Relaxed crystal structures

CuMn2(PO4)2 (P-1), relaxed in r2SCAN+U:
{"group": "P-1", "cell": {"a": 4.818, "b": 5.439, "c": 6.585, "alpha": 72.63, "beta": 86.68, "gamma": 69.2}, "sites": [["Cu", "1a", 0, 0, 0], ["Mn", "2i", 0.2891, 0.2633, 0.3064], ["P", "2i", 0.3663, 0.3369, 0.7805], ["O", "2i", 0.1721, 0.6328, 0.6696], ["O", "2i", 0.235, 0.2222, -0.0057], ["O", "2i", 0.3217, 0.6637, 0.1668], ["O", "2i", 0.3936, 0.1478, 0.6409]]}

AgMn2(PO4)2 (P-1), relaxed in r2SCAN+U:
{"group": "P-1", "cell": {"a": 5.352, "b": 7.864, "c": 9.387, "alpha": 70.6, "beta": 73.34, "gamma": 62.71}, "sites": [["Ag", "1a", 0, 0, 0], ["Ag", "1h", 0.5, 0.5, 0.5], ["Mn", "2i", 0.2133, 0.469, 0.2261], ["Mn", "2i", 0.2631, 0.0226, 0.2808], ["P", "2i", 0.1489, 0.2059, 0.5736], ["P", "2i", 0.3658, 0.3127, 0.9303], ["O", "2i", 0.0953, 0.3303, 0.891], ["O", "2i", 0.1145, 0.0139, 0.6519], ["O", "2i", 0.117, 0.6189, 0.3707], ["O", "2i", 0.1468, 0.2495, 0.398], ["O", "2i", 0.3243, 0.2769, 0.1101], ["O", "2i", 0.3803, 0.8711, 0.11], ["O", "2i", 0.4212, 0.2024, 0.5976], ["O", "2i", 0.4207, 0.4992, 0.8535]]}

MgCd2(PO4)2 (P-1), relaxed in r2SCAN+U:
{"group": "P-1", "cell": {"a": 4.789, "b": 5.686, "c": 6.501, "alpha": 87.83, "beta": 84.33, "gamma": 71.76}, "sites": [["Mg", "1a", 0, 0, 0], ["Cd", "2i", 0.2876, 0.398, 0.2981], ["P", "2i", 0.372, 0.2167, 0.7934], ["O", "2i", 0.1882, 0.2674, 0.0055], ["O", "2i", 0.2327, 0.4285, 0.6411], ["O", "2i", 0.3114, 0.779, 0.1871], ["O", "2i", 0.3458, 0.9669, 0.7295]]}
